Relaxed structures: Ca(OH)2 on PtSeS

In the stack, the two sheets are strained by up to about 3% to share a cell.

The stack (Ca7H14O14Pt7S7Se7), relaxed in r2SCAN+rVV10:
56
Lattice="9.5095 0 0 -4.7547 8.2355 0 0 0 23.0772" pbc="T T F"
Se 2.038 0.392 6.993
Se 8.15 1.568 6.993
Se 4.755 2.745 6.993
Se 1.358 3.922 6.991
Se -2.038 5.098 6.992
Se 4.076 6.275 6.993
Se 0.679 7.452 6.992
Pt 0 -0.001 8.355
Pt 6.112 1.176 8.355
Pt 2.719 2.355 8.353
Pt -0.679 3.527 8.352
Pt 5.436 4.706 8.354
Pt 2.038 5.884 8.351
Pt -1.36 7.06 8.353
S 4.072 0.784 9.588
S 0.682 1.958 9.582
S 6.795 3.135 9.586
S 3.398 4.32 9.579
S -0.002 5.489 9.568
S -3.398 6.667 9.591
S 2.716 7.844 9.588
H 5.743 0.954 11.871
H -0.364 2.131 11.877
H 3.029 3.312 11.878
H 6.423 4.481 11.873
H 0.307 5.659 11.885
H 3.703 6.84 11.872
H -2.407 8.011 11.872
O 5.748 0.954 12.834
O -0.379 2.132 12.84
O 3.024 3.299 12.841
O 6.423 4.49 12.836
O 0.315 5.663 12.849
O 3.711 6.832 12.835
O -2.407 8.016 12.835
Ca 0.31 0.17 13.972
Ca 3.707 1.346 13.971
Ca 7.102 2.524 13.971
Ca 0.989 3.7 13.973
Ca 4.385 4.875 13.971
Ca -1.727 6.053 13.972
Ca 1.669 7.229 13.972
O 7.782 0.561 15.112
O 1.67 1.738 15.113
O 5.063 2.914 15.112
O -1.049 4.091 15.113
O 2.35 5.268 15.113
O 5.743 6.445 15.113
O -0.369 7.622 15.113
H 7.782 0.562 16.075
H 1.668 1.738 16.076
H 5.065 2.915 16.075
H -1.049 4.092 16.076
H 2.348 5.268 16.076
H 5.744 6.445 16.076
H -0.369 7.621 16.076
